Relaxed structures: F-43m BeSe(110) on P63/mmc MoTe2(0001)

6 cells of BeSe(110) on 10 of MoTe2(0001), with [1-1-2] along [1-100]; the film is strained by −0.7% and −2.7% in the plane and +1.1% along its normal. The learned potential PET-MAD placed the film on the substrate, for up to three pairs of terminations. DFT then relaxed up to 6 Å on each side of the interface, with the rest of the substrate held and the rest of the film rigid, and the same atoms of each slab alone.

The interface (60 Be, 40 Mo, 60 Se and 80 Te atoms), relaxed in r2SCAN+rVV10:
240
Lattice="0 6.1415 0 -17.7291 0 0 0 0 60.48" pbc="T T F"
Te -15.961 1.024 7.689
Te -12.415 1.024 7.689
Te -8.87 1.024 7.689
Te -5.324 1.024 7.689
Te -1.778 1.024 7.689
Te -14.188 4.094 7.689
Te -10.642 4.094 7.689
Te -7.097 4.094 7.689
Te -3.551 4.094 7.689
Te -0.005 4.094 7.689
Mo -14.19 2.048 9.479
Mo -10.644 2.048 9.479
Mo -7.099 2.048 9.479
Mo -3.553 2.048 9.479
Mo -0.007 2.048 9.479
Mo -15.963 5.119 9.479
Mo -12.417 5.119 9.479
Mo -8.871 5.119 9.479
Mo -5.326 5.119 9.479
Mo -1.78 5.119 9.479
Te -15.962 1.024 11.273
Te -12.416 1.024 11.273
Te -8.87 1.024 11.273
Te -5.325 1.024 11.273
Te -1.779 1.024 11.273
Te -14.189 4.094 11.273
Te -10.643 4.094 11.273
Te -7.098 4.094 11.273
Te -3.552 4.094 11.273
Te -0.006 4.094 11.273
Te -14.183 2.047 14.751
Te -10.637 2.047 14.751
Te -7.092 2.047 14.751
Te -3.546 2.047 14.751
Te 0 2.047 14.751
Te -15.956 5.118 14.751
Te -12.41 5.118 14.751
Te -8.865 5.118 14.751
Te -5.319 5.118 14.751
Te -1.773 5.118 14.751
Mo -15.956 1.024 16.546
Mo -12.41 1.024 16.546
Mo -8.865 1.024 16.546
Mo -5.319 1.024 16.546
Mo -1.773 1.024 16.546
Mo -14.183 4.094 16.546
Mo -10.637 4.094 16.546
Mo -7.092 4.094 16.546
Mo -3.546 4.094 16.546
Mo 0 4.094 16.546
Te -14.183 2.047 18.341
Te -10.637 2.047 18.341
Te -7.092 2.047 18.341
Te -3.546 2.047 18.341
Te 0 2.047 18.341
Te -15.956 5.118 18.341
Te -12.41 5.118 18.341
Te -8.865 5.118 18.341
Te -5.319 5.118 18.341
Te -1.773 5.118 18.341
Te -15.956 1.024 21.87
Te -12.41 1.024 21.87
Te -8.865 1.024 21.87
Te -5.319 1.024 21.87
Te -1.773 1.024 21.87
Te -14.183 4.094 21.87
Te -10.637 4.094 21.87
Te -7.092 4.094 21.87
Te -3.546 4.094 21.87
Te 0 4.094 21.87
Mo -14.183 2.047 23.666
Mo -10.637 2.047 23.666
Mo -7.092 2.047 23.666
Mo -3.546 2.047 23.666
Mo 0 2.047 23.666
Mo -15.956 5.118 23.666
Mo -12.41 5.118 23.666
Mo -8.865 5.118 23.666
Mo -5.319 5.118 23.666
Mo -1.773 5.118 23.666
Te -15.956 1.024 25.461
Te -12.41 1.024 25.461
Te -8.865 1.024 25.461
Te -5.319 1.024 25.461
Te -1.773 1.024 25.461
Te -14.183 4.094 25.461
Te -10.637 4.094 25.461
Te -7.092 4.094 25.461
Te -3.546 4.094 25.461
Te 0 4.094 25.461
Te -17.714 2.05 28.876
Te -7.107 2.037 28.941
Te -3.556 2.033 28.887
Te -14.152 2.055 28.943
Te -15.932 5.122 28.91
Te -5.342 5.109 28.904
Te -1.766 5.11 28.874
Te -10.635 2.05 28.98
Te -12.39 5.128 28.966
Te -8.87 5.111 28.972
Mo -15.965 1.038 30.692
Mo -5.316 1.006 30.704
Mo -1.755 1.02 30.661
Mo -17.726 4.088 30.678
Mo -14.178 4.108 30.732
Mo -7.073 4.077 30.738
Mo -3.547 4.094 30.664
Mo -12.407 1.022 30.772
Mo -8.857 1.021 30.761
Mo -10.64 4.094 30.776
Te -3.515 2.048 32.443
Te -1.778 5.111 32.444
Te -7.058 2.023 32.534
Te -14.222 2.056 32.51
Te -0.014 2.052 32.484
Te -15.981 5.142 32.48
Te -8.832 5.102 32.535
Te -5.28 5.107 32.507
Te -10.628 2.045 32.568
Te -12.429 5.114 32.568
Se -12.94 1.825 36.018
Se -4.101 1.827 36.037
Se -15.902 3.863 36.013
Se -7.046 3.892 36.006
Se -9.998 5.933 36.01
Se -1.121 5.939 36.027
Be -10.877 1.656 36.538
Be -13.836 3.688 36.539
Be -4.986 3.699 36.547
Be -16.785 5.732 36.547
Be -7.934 5.751 36.544
Be -2.029 1.651 36.554
Be -13.628 0.907 37.922
Be -4.778 0.91 37.939
Be -16.585 2.949 37.922
Be -7.726 2.965 37.915
Be -10.68 5.01 37.917
Be -1.815 5.008 37.925
Se -15.848 0.879 37.995
Se -6.995 0.892 37.996
Se -9.942 2.94 37.992
Se -1.078 2.937 37.994
Se -12.898 4.976 37.99
Se -4.036 4.982 37.994
Se -12.906 1.898 39.811
Be -10.689 1.925 39.835
Se -4.043 1.9 39.817
Be -1.825 1.923 39.838
Se -15.862 3.943 39.811
Se -6.999 3.949 39.809
Be -13.643 3.968 39.836
Be -4.781 3.97 39.837
Be -16.599 6.013 39.838
Se -9.956 5.995 39.81
Be -7.739 6.018 39.837
Se -1.088 5.995 39.813
Se -15.856 0.884 41.66
Be -13.642 0.901 41.66
Se -6.992 0.884 41.66
Be -4.777 0.901 41.66
Be -16.596 2.948 41.66
Se -9.946 2.931 41.66
Be -7.732 2.948 41.66
Se -1.082 2.931 41.66
Se -12.901 4.978 41.66
Be -10.687 4.995 41.66
Se -4.037 4.978 41.66
Be -1.822 4.995 41.66
Se -12.901 1.907 43.502
Be -10.687 1.925 43.502
Se -4.037 1.907 43.502
Be -1.822 1.925 43.502
Se -15.856 3.954 43.502
Be -13.642 3.972 43.502
Se -6.992 3.954 43.502
Be -4.777 3.972 43.502
Be -16.596 6.019 43.502
Se -9.946 6.002 43.502
Be -7.732 6.019 43.502
Se -1.082 6.002 43.502
Se -15.856 0.884 45.345
Be -13.642 0.901 45.345
Se -6.992 0.884 45.345
Be -4.777 0.901 45.345
Be -16.596 2.948 45.345
Se -9.946 2.931 45.345
Be -7.732 2.948 45.345
Se -1.082 2.931 45.345
Se -12.901 4.978 45.345
Be -10.687 4.995 45.345
Se -4.037 4.978 45.345
Be -1.822 4.995 45.345
Se -12.901 1.907 47.187
Be -10.687 1.925 47.187
Se -4.037 1.907 47.187
Be -1.822 1.925 47.187
Se -15.856 3.954 47.187
Be -13.642 3.972 47.187
Se -6.992 3.954 47.187
Be -4.777 3.972 47.187
Be -16.596 6.019 47.187
Se -9.946 6.002 47.187
Be -7.732 6.019 47.187
Se -1.082 6.002 47.187
Se -15.863 0.877 49.03
Be -13.647 0.897 49.001
Se -6.998 0.877 49.03
Be -4.782 0.897 49.001
Be -16.602 2.944 49.001
Se -9.953 2.924 49.03
Be -7.737 2.944 49.001
Se -1.089 2.924 49.03
Se -12.908 4.971 49.03
Be -10.692 4.991 49.001
Se -4.044 4.971 49.03
Be -1.827 4.991 49.001
Se -12.901 1.907 50.843
Se -4.037 1.907 50.843
Se -15.856 3.954 50.843
Se -6.992 3.954 50.843
Se -9.946 6.001 50.843
Se -1.082 6.001 50.843
Be -10.68 1.932 50.92
Be -1.815 1.932 50.92
Be -13.634 3.98 50.92
Be -4.77 3.98 50.92
Be -16.589 6.027 50.92
Be -7.725 6.027 50.92
Be -13.857 0.599 52.27
Be -4.993 0.599 52.27
Be -16.812 2.646 52.27
Be -7.947 2.646 52.27
Be -10.902 4.693 52.27
Be -2.038 4.693 52.27
Se -15.909 0.802 52.832
Se -7.045 0.802 52.832
Se -10 2.849 52.832
Se -1.135 2.849 52.832
Se -12.955 4.896 52.832
Se -4.09 4.896 52.832

The strained slab of F-43m BeSe(110) alone (60 Be and 60 Se atoms), relaxed in r2SCAN+rVV10:
120
Lattice="0 6.1415 0 -17.7291 0 0 0 0 30.24" pbc="T T F"
Se -12.953 1.828 6.702
Se -4.088 1.828 6.702
Se -15.908 3.876 6.702
Se -7.043 3.876 6.702
Se -9.998 5.923 6.702
Se -1.133 5.923 6.702
Be -10.895 1.635 7.257
Be -2.03 1.635 7.257
Be -13.849 3.682 7.257
Be -4.985 3.682 7.257
Be -16.804 5.729 7.257
Be -7.94 5.729 7.257
Be -13.637 0.906 8.612
Be -4.773 0.906 8.612
Be -16.592 2.953 8.612
Be -7.728 2.953 8.612
Be -10.683 5 8.612
Be -1.818 5 8.612
Se -15.857 0.881 8.696
Se -6.992 0.881 8.696
Se -9.947 2.929 8.696
Se -1.083 2.929 8.696
Se -12.902 4.976 8.696
Se -4.038 4.976 8.696
Se -12.912 1.895 10.507
Be -10.694 1.918 10.539
Se -4.047 1.895 10.507
Be -1.829 1.918 10.539
Se -15.866 3.942 10.507
Se -7.002 3.942 10.507
Be -13.649 3.965 10.539
Be -4.784 3.965 10.539
Be -16.603 6.013 10.539
Se -9.957 5.989 10.507
Be -7.739 6.013 10.539
Se -1.092 5.989 10.507
Se -15.859 0.882 12.356
Be -13.644 0.899 12.357
Se -6.994 0.882 12.356
Be -4.78 0.899 12.357
Be -16.599 2.946 12.357
Se -9.949 2.929 12.356
Be -7.735 2.946 12.357
Se -1.085 2.929 12.356
Se -12.904 4.976 12.356
Be -10.69 4.994 12.357
Se -4.039 4.976 12.356
Be -1.825 4.994 12.357
Se -12.904 1.905 14.199
Be -10.69 1.923 14.199
Se -4.039 1.905 14.199
Be -1.825 1.923 14.199
Se -15.859 3.953 14.199
Be -13.644 3.97 14.199
Se -6.994 3.953 14.199
Be -4.78 3.97 14.199
Be -16.599 6.017 14.199
Se -9.949 6 14.199
Be -7.735 6.017 14.199
Se -1.085 6 14.199
Se -15.859 0.882 16.041
Be -13.644 0.899 16.042
Se -6.994 0.882 16.041
Be -4.78 0.899 16.042
Be -16.599 2.946 16.042
Se -9.949 2.929 16.041
Be -7.735 2.946 16.042
Se -1.085 2.929 16.041
Se -12.904 4.976 16.041
Be -10.69 4.994 16.042
Se -4.039 4.976 16.041
Be -1.825 4.994 16.042
Se -12.904 1.905 17.884
Be -10.69 1.923 17.884
Se -4.039 1.905 17.884
Be -1.825 1.923 17.884
Se -15.859 3.953 17.884
Be -13.644 3.97 17.884
Se -6.994 3.953 17.884
Be -4.78 3.97 17.884
Be -16.599 6.017 17.884
Se -9.949 6 17.884
Be -7.735 6.017 17.884
Se -1.085 6 17.884
Se -15.866 0.875 19.727
Be -13.65 0.895 19.698
Se -7.001 0.875 19.727
Be -4.785 0.895 19.698
Be -16.605 2.942 19.698
Se -9.956 2.922 19.727
Be -7.74 2.942 19.698
Se -1.091 2.922 19.727
Se -12.911 4.969 19.727
Be -10.695 4.989 19.698
Se -4.046 4.969 19.727
Be -1.83 4.989 19.698
Se -12.904 1.905 21.539
Se -4.04 1.905 21.539
Se -15.859 3.952 21.539
Se -6.994 3.952 21.539
Se -9.949 5.999 21.539
Se -1.085 5.999 21.539
Be -10.682 1.931 21.616
Be -1.818 1.931 21.616
Be -13.637 3.978 21.616
Be -4.773 3.978 21.616
Be -16.592 6.025 21.616
Be -7.728 6.025 21.616
Be -13.86 0.597 22.967
Be -4.995 0.597 22.967
Be -16.815 2.644 22.967
Be -7.95 2.644 22.967
Be -10.905 4.691 22.967
Be -2.041 4.691 22.967
Se -15.912 0.8 23.529
Se -7.048 0.8 23.529
Se -10.003 2.847 23.529
Se -1.138 2.847 23.529
Se -12.957 4.894 23.529
Se -4.093 4.894 23.529
